Relaxed structures from a DFT study of an adlayer of atomic F on Ni/Si-terminated NiSi(111)

They can include metastable forms and reference structures, such as a clean host or a free molecule. Learned potentials proposed many of the starting structures, and made any amorphous part.

A slab (F15Ni42Si48), relaxed in rev-vdW-DF2 with the first 51 atoms held:
105
Lattice="12.2077 0 0 -3.6401 9.4845 0 0 0 25" pbc="T T F"
Si 10.925 0.632 6
Si 5.643 3.794 6
Si 0.36 6.955 6
Ni 10.224 2.833 6.214
Ni 4.942 5.995 6.214
Ni -0.341 9.156 6.214
Si 5.426 0.475 6.349
Si 0.144 3.637 6.349
Si 7.069 6.798 6.349
Si 1.746 1.488 6.425
Si 8.671 4.65 6.425
Si 3.389 7.811 6.425
Ni 3.874 2.291 6.56
Ni -1.409 5.453 6.56
Ni 5.516 8.614 6.56
Si 8.455 1.331 6.774
Si 3.172 4.492 6.774
Si -2.11 7.654 6.774
Ni 6.365 2.25 7.511
Ni 1.083 5.412 7.511
Ni 8.008 8.573 7.511
Ni -0.119 1.743 7.78
Ni 6.806 4.905 7.78
Ni 1.523 8.066 7.78
Si 9.998 2.662 8.517
Si 4.716 5.824 8.517
Si -0.567 8.985 8.517
Ni 2.372 1.702 8.731
Ni 9.297 4.863 8.731
Ni 4.015 8.025 8.731
Si 6.102 0.357 8.942
Si 4.499 2.505 8.866
Si 0.82 3.518 8.942
Si -0.783 5.667 8.866
Si 7.745 6.68 8.942
Si 6.142 8.828 8.866
Ni 8.229 1.16 9.077
Ni 2.947 4.321 9.077
Ni -2.336 7.483 9.077
Si 0.603 0.2 9.291
Si 7.528 3.361 9.291
Si 2.246 6.522 9.291
Ni 10.721 1.119 10.028
Ni 5.438 4.28 10.028
Ni 0.156 7.441 10.028
Ni 4.236 0.612 10.296
Ni -1.046 3.773 10.296
Ni 5.879 6.934 10.296
Si 2.147 1.531 11.033
Si 9.072 4.692 11.033
Si 3.789 7.854 11.033
Ni 6.702 0.586 11.219
Ni 1.455 3.724 11.269
Si -0.059 5.543 11.325
Ni 8.323 6.893 11.275
Si 5.173 2.405 11.449
Si -1.752 7.611 11.445
Si 6.816 8.711 11.442
Si 8.817 1.337 11.462
Si 3.605 4.444 11.527
Ni -3.202 9.467 11.516
Ni 7.335 3.164 11.56
Ni 2.095 6.332 11.576
Si 1.389 8.54 11.642
Si -0.271 2.204 11.678
Si 6.604 5.364 11.784
Ni 9.841 3.035 12.576
Ni 4.459 6.269 12.627
Ni -0.772 9.343 12.629
Ni -1.924 5.617 12.771
Ni 4.929 8.86 12.86
Ni 3.325 2.514 12.963
Ni 0.656 5.41 13.425
Ni 7.731 8.875 13.477
Ni 5.941 2.282 13.608
Ni 1.351 8.073 13.714
Ni -0.472 1.914 13.805
Ni 6.264 4.857 13.915
Si -0.746 7.225 13.885
Si 1.188 0.477 13.999
Si 9.731 0.933 13.967
Si 6.855 0.29 14.106
Si 1.424 3.267 14.115
Si 8.424 5.541 14.078
Si 2.66 6.057 14.082
Si 4.334 0.75 14.183
Si -0.987 4.096 14.219
Si 5.624 7.105 14.432
Si 4.372 3.675 14.65
F 7.086 7.741 15.024
F 8.7 3.145 15.3
Si 7.085 3.242 15.254
F 3.369 5.043 15.333
F 2.347 7.161 15.31
F -1.132 7.351 15.435
F 1.375 0.213 15.575
F 9.607 0.865 15.58
F 8.79 5.932 15.597
F 7.003 0.059 15.704
F 4.026 0.526 15.741
F 1.566 3.182 15.74
F -1.224 4.207 15.798
F 4.904 7.127 15.862
F 4.291 3.06 16.13
F 6.776 3.138 16.807

A slab (F15Ni42Si48), relaxed in rev-vdW-DF2 with the first 51 atoms held:
105
Lattice="12.2077 0 0 -3.6401 9.4845 0 0 0 25" pbc="T T F"
Si 10.925 0.632 6
Si 5.643 3.794 6
Si 0.36 6.955 6
Ni 10.224 2.833 6.214
Ni 4.942 5.995 6.214
Ni -0.341 9.156 6.214
Si 5.426 0.475 6.349
Si 0.144 3.637 6.349
Si 7.069 6.798 6.349
Si 1.746 1.488 6.425
Si 8.671 4.65 6.425
Si 3.389 7.811 6.425
Ni 3.874 2.291 6.56
Ni -1.409 5.453 6.56
Ni 5.516 8.614 6.56
Si 8.455 1.331 6.774
Si 3.172 4.492 6.774
Si -2.11 7.654 6.774
Ni 6.365 2.25 7.511
Ni 1.083 5.412 7.511
Ni 8.008 8.573 7.511
Ni -0.119 1.743 7.78
Ni 6.806 4.905 7.78
Ni 1.523 8.066 7.78
Si 9.998 2.662 8.517
Si 4.716 5.824 8.517
Si -0.567 8.985 8.517
Ni 2.372 1.702 8.731
Ni 9.297 4.863 8.731
Ni 4.015 8.025 8.731
Si 6.102 0.357 8.942
Si 4.499 2.505 8.866
Si 0.82 3.518 8.942
Si -0.783 5.667 8.866
Si 7.745 6.68 8.942
Si 6.142 8.828 8.866
Ni 8.229 1.16 9.077
Ni 2.947 4.321 9.077
Ni -2.336 7.483 9.077
Si 0.603 0.2 9.291
Si 7.528 3.361 9.291
Si 2.246 6.522 9.291
Ni 10.721 1.119 10.028
Ni 5.438 4.28 10.028
Ni 0.156 7.441 10.028
Ni 4.236 0.612 10.296
Ni -1.046 3.773 10.296
Ni 5.879 6.934 10.296
Si 2.147 1.531 11.033
Si 9.072 4.692 11.033
Si 3.789 7.854 11.033
Ni 6.697 0.592 11.197
Ni 1.456 3.71 11.272
Si -0.03 5.547 11.296
Ni 8.349 6.885 11.33
Si 8.825 1.315 11.422
Si 5.155 2.398 11.432
Si 6.819 8.712 11.429
Si -1.727 7.651 11.471
Ni -3.208 9.478 11.535
Ni 7.343 3.154 11.556
Si 3.611 4.424 11.573
Ni 2.112 6.313 11.56
Si 1.391 8.535 11.628
Si -0.277 2.193 11.673
Si 6.599 5.378 11.757
Ni 4.44 6.273 12.645
Ni -1.843 5.618 12.73
Ni -0.736 9.366 12.666
Ni 9.709 3.035 12.768
Ni 4.913 8.845 12.861
Ni 3.357 2.513 13.027
Ni 0.681 5.359 13.405
Ni 5.92 2.266 13.533
Ni 7.628 8.816 13.456
Ni 1.556 8.001 13.669
Ni -0.381 1.838 13.788
Ni 6.277 4.835 13.843
Si 8.461 5.603 13.944
Si -0.609 7.23 13.864
Si 9.713 0.967 13.95
Si 6.944 0.328 14.13
Si 2.684 5.912 14.146
Si 4.437 0.666 14.178
Si 7.827 3.143 14.206
Si 1.463 3.295 14.187
Si -0.978 4.05 14.217
Si 1.398 0.507 14.264
Si 5.493 7.082 14.467
F -2.97 8.525 14.682
Si 4.564 3.572 14.781
F 6.904 7.72 15.063
F 3.467 4.924 15.383
F 2.323 7.02 15.355
F -0.853 7.325 15.448
F 8.766 6.002 15.471
F 9.762 0.994 15.571
F 7.094 0.096 15.721
F 4.297 0.424 15.757
F 1.842 0.811 15.777
F 8.158 3.085 15.784
F 1.528 3.374 15.813
F -1.348 4.129 15.771
F 4.784 7.041 15.899
F 4.605 3.034 16.284

A slab (F15Ni42Si48), relaxed in rev-vdW-DF2 with the first 51 atoms held:
105
Lattice="12.2077 0 0 -3.6401 9.4845 0 0 0 25" pbc="T T F"
Si 10.925 0.632 6
Si 5.643 3.794 6
Si 0.36 6.955 6
Ni 10.224 2.833 6.214
Ni 4.942 5.995 6.214
Ni -0.341 9.156 6.214
Si 5.426 0.475 6.349
Si 0.144 3.637 6.349
Si 7.069 6.798 6.349
Si 1.746 1.488 6.425
Si 8.671 4.65 6.425
Si 3.389 7.811 6.425
Ni 3.874 2.291 6.56
Ni -1.409 5.453 6.56
Ni 5.516 8.614 6.56
Si 8.455 1.331 6.774
Si 3.172 4.492 6.774
Si -2.11 7.654 6.774
Ni 6.365 2.25 7.511
Ni 1.083 5.412 7.511
Ni 8.008 8.573 7.511
Ni -0.119 1.743 7.78
Ni 6.806 4.905 7.78
Ni 1.523 8.066 7.78
Si 9.998 2.662 8.517
Si 4.716 5.824 8.517
Si -0.567 8.985 8.517
Ni 2.372 1.702 8.731
Ni 9.297 4.863 8.731
Ni 4.015 8.025 8.731
Si 6.102 0.357 8.942
Si 4.499 2.505 8.866
Si 0.82 3.518 8.942
Si -0.783 5.667 8.866
Si 7.745 6.68 8.942
Si 6.142 8.828 8.866
Ni 8.229 1.16 9.077
Ni 2.947 4.321 9.077
Ni -2.336 7.483 9.077
Si 0.603 0.2 9.291
Si 7.528 3.361 9.291
Si 2.246 6.522 9.291
Ni 10.721 1.119 10.028
Ni 5.438 4.28 10.028
Ni 0.156 7.441 10.028
Ni 4.236 0.612 10.296
Ni -1.046 3.773 10.296
Ni 5.879 6.934 10.296
Si 2.147 1.531 11.033
Si 9.072 4.692 11.033
Si 3.789 7.854 11.033
Ni 6.712 0.553 11.299
Ni 1.43 3.699 11.302
Ni 8.345 6.877 11.293
Si 5.164 2.388 11.395
Si -0.037 5.522 11.377
Si 6.828 8.708 11.409
Si 8.861 1.316 11.454
Si 3.602 4.384 11.523
Si -1.745 7.586 11.549
Ni -3.222 9.44 11.503
Ni 7.338 3.112 11.558
Ni 2.106 6.261 11.577
Si -0.316 2.187 11.689
Si 6.661 5.355 11.73
Si 1.412 8.564 11.767
Ni -0.813 9.473 12.425
Ni 4.542 6.211 12.494
Ni -1.888 5.508 12.738
Ni 5.004 8.804 12.844
Ni 3.32 2.495 12.946
Ni 9.594 3.028 12.916
Ni 0.076 7.335 13.001
Ni 5.802 2.087 13.51
Ni 7.624 8.856 13.464
Ni 0.685 5.136 13.558
Ni -0.493 1.782 13.797
Ni 6.243 4.644 13.756
Si 1.157 0.289 13.886
Si 2.713 5.997 13.876
Si 4.272 0.508 14.004
Si 8.439 5.277 13.967
Si 7.108 0.4 14.147
Si 9.636 0.94 14.096
Si 1.45 3.045 14.189
Si 7.703 2.912 14.347
Si -1.01 3.915 14.296
Si 5.659 6.965 14.346
Si 4.44 3.559 14.676
F 2.675 7.372 14.733
F 7.165 7.513 14.894
F 3.382 5.019 15.203
Si 0.05 6.554 15.164
F -2.184 9.343 15.407
F 4.112 0.068 15.541
F 8.676 5.604 15.522
F 6.997 0.063 15.714
F 9.749 0.865 15.716
F 1.633 2.948 15.807
F -1.378 6.84 15.791
F 5.004 6.975 15.804
F 7.918 2.934 15.946
F -1.351 3.932 15.869
F 4.419 3.023 16.181
F 0.976 6.587 16.457

A slab (F16Ni42Si48), relaxed in rev-vdW-DF2 with the first 51 atoms held:
106
Lattice="12.2077 0 0 -3.6401 9.4845 0 0 0 25" pbc="T T F"
Si 10.925 0.632 6
Si 5.643 3.794 6
Si 0.36 6.955 6
Ni 10.224 2.833 6.214
Ni 4.942 5.995 6.214
Ni -0.341 9.156 6.214
Si 5.426 0.475 6.349
Si 0.144 3.637 6.349
Si 7.069 6.798 6.349
Si 1.746 1.488 6.425
Si 8.671 4.65 6.425
Si 3.389 7.811 6.425
Ni 3.874 2.291 6.56
Ni -1.409 5.453 6.56
Ni 5.516 8.614 6.56
Si 8.455 1.331 6.774
Si 3.172 4.492 6.774
Si -2.11 7.654 6.774
Ni 6.365 2.25 7.511
Ni 1.083 5.412 7.511
Ni 8.008 8.573 7.511
Ni -0.119 1.743 7.78
Ni 6.806 4.905 7.78
Ni 1.523 8.066 7.78
Si 9.998 2.662 8.517
Si 4.716 5.824 8.517
Si -0.567 8.985 8.517
Ni 2.372 1.702 8.731
Ni 9.297 4.863 8.731
Ni 4.015 8.025 8.731
Si 6.102 0.357 8.942
Si 4.499 2.505 8.866
Si 0.82 3.518 8.942
Si -0.783 5.667 8.866
Si 7.745 6.68 8.942
Si 6.142 8.828 8.866
Ni 8.229 1.16 9.077
Ni 2.947 4.321 9.077
Ni -2.336 7.483 9.077
Si 0.603 0.2 9.291
Si 7.528 3.361 9.291
Si 2.246 6.522 9.291
Ni 10.721 1.119 10.028
Ni 5.438 4.28 10.028
Ni 0.156 7.441 10.028
Ni 4.236 0.612 10.296
Ni -1.046 3.773 10.296
Ni 5.879 6.934 10.296
Si 2.147 1.531 11.033
Si 9.072 4.692 11.033
Si 3.789 7.854 11.033
Ni 6.693 0.599 11.194
Ni 1.457 3.72 11.223
Si -0.016 5.543 11.281
Si 5.154 2.398 11.428
Si 8.834 1.305 11.456
Ni 7.341 3.146 11.536
Si 3.6 4.431 11.549
Ni 8.339 6.871 11.476
Si -1.745 7.63 11.469
Si 6.818 8.714 11.511
Ni -3.193 9.473 11.509
Ni 2.103 6.323 11.572
Si 1.41 8.538 11.624
Si -0.268 2.181 11.733
Si 6.558 5.362 11.752
Ni -0.632 9.294 12.507
Ni 4.433 6.287 12.629
Ni -1.822 5.547 12.704
Ni 9.712 3.028 12.752
Ni 4.819 8.89 12.866
Ni 3.331 2.526 12.978
Ni 0.646 5.311 13.394
Ni 5.914 2.309 13.541
Ni 7.798 8.813 13.48
Ni 1.437 8.083 13.697
Ni 6.246 4.882 13.844
Si 8.389 5.751 13.797
Si -0.655 7.206 13.838
Ni -0.34 1.804 13.908
Si 9.779 0.939 13.967
Si 2.652 5.897 14.073
Si 6.822 0.345 14.153
Si 4.282 0.754 14.153
Si 1.459 3.216 14.216
Si 7.835 3.244 14.153
Si -0.975 3.969 14.26
Si 5.396 7.229 14.438
Si 4.536 3.602 14.761
F 6.866 7.727 15.022
F -2.921 8.736 15.075
F 3.474 4.976 15.343
F 8.782 6.143 15.308
F 2.289 7.041 15.255
F -0.902 7.273 15.419
F 9.319 0.99 15.513
F 6.871 0.089 15.745
F 3.952 0.524 15.702
F 8.179 3.275 15.727
Si 0.292 0.683 15.789
F 1.649 3.416 15.824
F -1.365 4.179 15.796
F 4.725 7.151 15.886
F 4.582 3.074 16.267
F 1.576 1.016 16.655
F 11.41 0.291 16.876

A slab (F16Ni42Si48), relaxed in rev-vdW-DF2 with the first 51 atoms held:
106
Lattice="12.2077 0 0 -3.6401 9.4845 0 0 0 25" pbc="T T F"
Si 10.925 0.632 6
Si 5.643 3.794 6
Si 0.36 6.955 6
Ni 10.224 2.833 6.214
Ni 4.942 5.995 6.214
Ni -0.341 9.156 6.214
Si 5.426 0.475 6.349
Si 0.144 3.637 6.349
Si 7.069 6.798 6.349
Si 1.746 1.488 6.425
Si 8.671 4.65 6.425
Si 3.389 7.811 6.425
Ni 3.874 2.291 6.56
Ni -1.409 5.453 6.56
Ni 5.516 8.614 6.56
Si 8.455 1.331 6.774
Si 3.172 4.492 6.774
Si -2.11 7.654 6.774
Ni 6.365 2.25 7.511
Ni 1.083 5.412 7.511
Ni 8.008 8.573 7.511
Ni -0.119 1.743 7.78
Ni 6.806 4.905 7.78
Ni 1.523 8.066 7.78
Si 9.998 2.662 8.517
Si 4.716 5.824 8.517
Si -0.567 8.985 8.517
Ni 2.372 1.702 8.731
Ni 9.297 4.863 8.731
Ni 4.015 8.025 8.731
Si 6.102 0.357 8.942
Si 4.499 2.505 8.866
Si 0.82 3.518 8.942
Si -0.783 5.667 8.866
Si 7.745 6.68 8.942
Si 6.142 8.828 8.866
Ni 8.229 1.16 9.077
Ni 2.947 4.321 9.077
Ni -2.336 7.483 9.077
Si 0.603 0.2 9.291
Si 7.528 3.361 9.291
Si 2.246 6.522 9.291
Ni 10.721 1.119 10.028
Ni 5.438 4.28 10.028
Ni 0.156 7.441 10.028
Ni 4.236 0.612 10.296
Ni -1.046 3.773 10.296
Ni 5.879 6.934 10.296
Si 2.147 1.531 11.033
Si 9.072 4.692 11.033
Si 3.789 7.854 11.033
Ni 6.675 0.572 11.264
Si -0.007 5.542 11.28
Si 8.823 1.373 11.396
Si 5.145 2.408 11.382
Ni 1.478 3.741 11.352
Ni 8.345 6.861 11.398
Si -1.747 7.665 11.413
Si 6.836 8.689 11.421
Ni 7.332 3.162 11.543
Ni 2.126 6.289 11.523
Ni 0.416 0 11.555
Si -0.273 2.203 11.681
Si 3.656 4.531 11.656
Si 1.26 8.484 11.742
Si 6.528 5.384 11.797
Ni -0.749 9.363 12.609
Ni 9.718 3.125 12.739
Ni -1.841 5.656 12.664
Ni 4.626 6.392 12.701
Ni 5.021 8.983 12.781
Ni 3.31 2.504 12.915
Ni 2.769 8.113 13.312
Ni 0.636 5.514 13.436
Ni 5.934 2.197 13.47
Ni 7.508 8.909 13.507
Ni -0.391 1.954 13.808
Si 8.415 5.674 13.77
Si -0.707 7.316 13.817
Ni 6.276 4.764 13.87
Si 4.7 0.365 13.95
Si 9.666 1.144 13.985
Si 1.478 3.432 14.109
Si 1.494 0.712 14.218
Si 7.848 3.13 14.16
Si -0.977 4.159 14.211
Si 7.192 0.499 14.363
Si 4.48 3.465 14.552
F -3.095 8.848 14.687
Si 2.026 6.543 14.829
Si 5.37 6.836 14.9
F 6.69 7.825 15.061
F 3.224 5.494 15.284
F 8.681 6.201 15.265
F -1.069 7.473 15.366
F 4.43 0.091 15.51
F 9.994 1.196 15.589
F 2.073 0.944 15.694
F 8.171 3.252 15.74
F 1.588 3.515 15.734
F -1.376 4.271 15.754
F 5.914 5.633 15.899
F 4.415 7.597 15.94
F 7.203 0.518 15.966
F 4.315 3.239 16.116
F 1.563 7.052 16.262

A slab (F16Ni42Si48), relaxed in rev-vdW-DF2 with the first 51 atoms held:
106
Lattice="12.2077 0 0 -3.6401 9.4845 0 0 0 25" pbc="T T F"
Si 10.925 0.632 6
Si 5.643 3.794 6
Si 0.36 6.955 6
Ni 10.224 2.833 6.214
Ni 4.942 5.995 6.214
Ni -0.341 9.156 6.214
Si 5.426 0.475 6.349
Si 0.144 3.637 6.349
Si 7.069 6.798 6.349
Si 1.746 1.488 6.425
Si 8.671 4.65 6.425
Si 3.389 7.811 6.425
Ni 3.874 2.291 6.56
Ni -1.409 5.453 6.56
Ni 5.516 8.614 6.56
Si 8.455 1.331 6.774
Si 3.172 4.492 6.774
Si -2.11 7.654 6.774
Ni 6.365 2.25 7.511
Ni 1.083 5.412 7.511
Ni 8.008 8.573 7.511
Ni -0.119 1.743 7.78
Ni 6.806 4.905 7.78
Ni 1.523 8.066 7.78
Si 9.998 2.662 8.517
Si 4.716 5.824 8.517
Si -0.567 8.985 8.517
Ni 2.372 1.702 8.731
Ni 9.297 4.863 8.731
Ni 4.015 8.025 8.731
Si 6.102 0.357 8.942
Si 4.499 2.505 8.866
Si 0.82 3.518 8.942
Si -0.783 5.667 8.866
Si 7.745 6.68 8.942
Si 6.142 8.828 8.866
Ni 8.229 1.16 9.077
Ni 2.947 4.321 9.077
Ni -2.336 7.483 9.077
Si 0.603 0.2 9.291
Si 7.528 3.361 9.291
Si 2.246 6.522 9.291
Ni 10.721 1.119 10.028
Ni 5.438 4.28 10.028
Ni 0.156 7.441 10.028
Ni 4.236 0.612 10.296
Ni -1.046 3.773 10.296
Ni 5.879 6.934 10.296
Si 2.147 1.531 11.033
Si 9.072 4.692 11.033
Si 3.789 7.854 11.033
Ni 6.685 0.589 11.197
Ni 1.459 3.72 11.253
Si -0.054 5.55 11.305
Ni 8.331 6.889 11.277
Si 6.804 8.713 11.439
Si 8.797 1.323 11.46
Si 5.175 2.408 11.455
Si 3.61 4.432 11.541
Si -1.748 7.635 11.488
Ni -3.204 9.474 11.524
Si -0.246 2.193 11.647
Ni 7.342 3.162 11.563
Ni 2.107 6.319 11.56
Si 1.386 8.536 11.618
Si 6.607 5.365 11.791
Ni 9.911 2.992 12.551
Ni 4.45 6.265 12.639
Ni -0.737 9.355 12.687
Ni -1.889 5.591 12.773
Ni 4.874 8.839 12.868
Ni 3.361 2.512 12.992
Ni 0.687 5.362 13.386
Ni 7.699 8.76 13.427
Ni 5.98 2.255 13.605
Ni 1.492 8.048 13.668
Ni -0.325 1.811 13.765
Si 9.806 0.913 13.88
Ni 6.259 4.824 13.916
Si -0.635 7.2 13.884
Si 8.432 5.524 14.057
Si 2.665 5.99 14.109
Si 6.944 0.318 14.174
Si 4.415 0.705 14.193
Si 1.471 3.295 14.166
Si -0.951 4.02 14.185
Si 1.391 0.45 14.308
Si 5.523 7.03 14.486
Si 4.398 3.625 14.691
F -2.928 8.449 14.728
F 6.935 7.708 15.042
Si 7.107 3.231 15.251
F 8.72 3.151 15.281
F 2.323 7.107 15.32
F 3.413 5.011 15.367
F 9.743 0.912 15.501
F -0.819 7.277 15.477
F 8.798 5.931 15.571
F 7.115 0.067 15.76
F 4.306 0.411 15.767
F 1.845 0.783 15.811
F 1.548 3.362 15.79
F -1.206 4.131 15.76
F 4.809 7.057 15.917
F 4.293 2.989 16.159
F 6.804 3.114 16.804

A slab (F17Ni42Si48), relaxed in rev-vdW-DF2 with the first 51 atoms held:
107
Lattice="12.2077 0 0 -3.6401 9.4845 0 0 0 25" pbc="T T F"
Si 10.925 0.632 6
Si 5.643 3.794 6
Si 0.36 6.955 6
Ni 10.224 2.833 6.214
Ni 4.942 5.995 6.214
Ni -0.341 9.156 6.214
Si 5.426 0.475 6.349
Si 0.144 3.637 6.349
Si 7.069 6.798 6.349
Si 1.746 1.488 6.425
Si 8.671 4.65 6.425
Si 3.389 7.811 6.425
Ni 3.874 2.291 6.56
Ni -1.409 5.453 6.56
Ni 5.516 8.614 6.56
Si 8.455 1.331 6.774
Si 3.172 4.492 6.774
Si -2.11 7.654 6.774
Ni 6.365 2.25 7.511
Ni 1.083 5.412 7.511
Ni 8.008 8.573 7.511
Ni -0.119 1.743 7.78
Ni 6.806 4.905 7.78
Ni 1.523 8.066 7.78
Si 9.998 2.662 8.517
Si 4.716 5.824 8.517
Si -0.567 8.985 8.517
Ni 2.372 1.702 8.731
Ni 9.297 4.863 8.731
Ni 4.015 8.025 8.731
Si 6.102 0.357 8.942
Si 4.499 2.505 8.866
Si 0.82 3.518 8.942
Si -0.783 5.667 8.866
Si 7.745 6.68 8.942
Si 6.142 8.828 8.866
Ni 8.229 1.16 9.077
Ni 2.947 4.321 9.077
Ni -2.336 7.483 9.077
Si 0.603 0.2 9.291
Si 7.528 3.361 9.291
Si 2.246 6.522 9.291
Ni 10.721 1.119 10.028
Ni 5.438 4.28 10.028
Ni 0.156 7.441 10.028
Ni 4.236 0.612 10.296
Ni -1.046 3.773 10.296
Ni 5.879 6.934 10.296
Si 2.147 1.531 11.033
Si 9.072 4.692 11.033
Si 3.789 7.854 11.033
Ni 6.692 0.612 11.185
Ni 1.448 3.718 11.229
Si -0.009 5.538 11.316
Ni 8.35 6.858 11.291
Si 8.828 1.353 11.409
Si 5.18 2.405 11.406
Si 3.59 4.395 11.538
Si -1.742 7.62 11.483
Si 6.835 8.708 11.513
Ni -3.204 9.451 11.517
Ni 7.338 3.214 11.589
Ni 2.101 6.315 11.554
Si 1.416 8.532 11.647
Si -0.264 2.167 11.742
Si 6.533 5.42 11.816
Ni 4.465 6.215 12.501
Ni -0.633 9.3 12.504
Ni -1.813 5.521 12.714
Ni 4.886 8.978 12.75
Ni 9.717 3.013 12.758
Ni 3.368 2.471 12.944
Ni 5.977 2.191 13.496
Ni 0.7 5.355 13.457
Si 8.328 5.849 13.583
Ni 7.574 8.893 13.593
Ni 1.447 7.982 13.716
Si -0.687 7.223 13.825
Ni -0.368 1.751 13.907
Ni 6.376 4.741 13.934
Si 6.863 0.218 14.149
Si 9.707 0.971 14.064
Si 2.793 5.927 14.054
Si 4.327 0.703 14.156
Si 7.897 3.143 14.214
Si 1.464 3.171 14.159
Si -0.939 3.955 14.256
F 8.383 7.238 14.503
Si 4.621 3.569 14.71
F 3.522 4.896 15.302
F 2.6 7.053 15.273
F -1.291 7.447 15.289
F 9.332 0.965 15.633
F 6.939 0.016 15.744
F 4.055 0.402 15.702
F 5.755 7.231 15.667
F 1.738 3.222 15.765
F 8.246 3.211 15.781
F -1.385 4.267 15.76
Si 0.011 0.88 16.019
Si 6.336 5.766 15.986
F 1.552 0.535 16.215
F 4.573 2.893 16.155
F 7.846 8.988 16.397
F 7.777 5.905 16.647
F -0.425 1.916 17.141
F 5.425 5.209 17.164

A slab (F17Ni42Si48), relaxed in rev-vdW-DF2 with the first 51 atoms held:
107
Lattice="12.2077 0 0 -3.6401 9.4845 0 0 0 25" pbc="T T F"
Si 10.925 0.632 6
Si 5.643 3.794 6
Si 0.36 6.955 6
Ni 10.224 2.833 6.214
Ni 4.942 5.995 6.214
Ni -0.341 9.156 6.214
Si 5.426 0.475 6.349
Si 0.144 3.637 6.349
Si 7.069 6.798 6.349
Si 1.746 1.488 6.425
Si 8.671 4.65 6.425
Si 3.389 7.811 6.425
Ni 3.874 2.291 6.56
Ni -1.409 5.453 6.56
Ni 5.516 8.614 6.56
Si 8.455 1.331 6.774
Si 3.172 4.492 6.774
Si -2.11 7.654 6.774
Ni 6.365 2.25 7.511
Ni 1.083 5.412 7.511
Ni 8.008 8.573 7.511
Ni -0.119 1.743 7.78
Ni 6.806 4.905 7.78
Ni 1.523 8.066 7.78
Si 9.998 2.662 8.517
Si 4.716 5.824 8.517
Si -0.567 8.985 8.517
Ni 2.372 1.702 8.731
Ni 9.297 4.863 8.731
Ni 4.015 8.025 8.731
Si 6.102 0.357 8.942
Si 4.499 2.505 8.866
Si 0.82 3.518 8.942
Si -0.783 5.667 8.866
Si 7.745 6.68 8.942
Si 6.142 8.828 8.866
Ni 8.229 1.16 9.077
Ni 2.947 4.321 9.077
Ni -2.336 7.483 9.077
Si 0.603 0.2 9.291
Si 7.528 3.361 9.291
Si 2.246 6.522 9.291
Ni 10.721 1.119 10.028
Ni 5.438 4.28 10.028
Ni 0.156 7.441 10.028
Ni 4.236 0.612 10.296
Ni -1.046 3.773 10.296
Ni 5.879 6.934 10.296
Si 2.147 1.531 11.033
Si 9.072 4.692 11.033
Si 3.789 7.854 11.033
Ni 6.679 0.613 11.224
Ni 8.337 6.893 11.242
Ni 1.452 3.723 11.298
Si 8.817 1.424 11.353
Si 5.156 2.418 11.399
Si 3.632 4.554 11.414
Si -0.042 5.544 11.406
Si 6.825 8.703 11.386
Ni 2.097 6.307 11.542
Si -1.742 7.628 11.456
Ni 7.325 3.201 11.59
Ni -3.237 9.472 11.557
Si -0.285 2.203 11.672
Si 1.398 8.502 11.711
Si 6.612 5.417 11.783
Ni 4.942 9.02 12.655
Ni -0.785 9.356 12.661
Ni 9.7 3.058 12.774
Ni -1.886 5.646 12.768
Ni 3.338 2.448 12.915
Ni 5.916 2.185 13.482
Ni 2.939 4.84 13.5
Ni 7.311 8.809 13.519
Ni 0.664 5.485 13.678
Ni -0.437 1.821 13.773
Ni 6.435 4.632 13.828
Ni 1.539 7.958 13.791
Si -0.704 7.306 13.884
Si 9.555 1.076 14.022
Si 6.912 0.216 14.095
Si 8.525 5.399 14.09
Si 1.261 0.382 14.204
Si 4.405 0.673 14.171
Si 1.437 3.224 14.169
Si -0.998 4.051 14.209
Si 7.808 2.902 14.391
Si 4.562 3.62 14.567
F 4.289 6.879 14.591
F 8.955 8.44 14.55
Si 5.683 6.231 15.143
F 6.581 7.611 15.14
F -1.11 7.486 15.432
F 9.876 1 15.619
F 8.749 5.909 15.6
F 7.174 0.001 15.682
F 1.678 0.603 15.734
F -1.441 3.959 15.749
F 4.2 0.59 15.756
F 1.529 3.167 15.797
Si 1.443 5.927 15.793
F 1.689 7.554 15.869
F 7.994 2.901 15.993
F 4.374 3.282 16.115
F 2.835 5.419 16.383
F 5.54 5.968 16.696
F 0.373 5.633 16.92
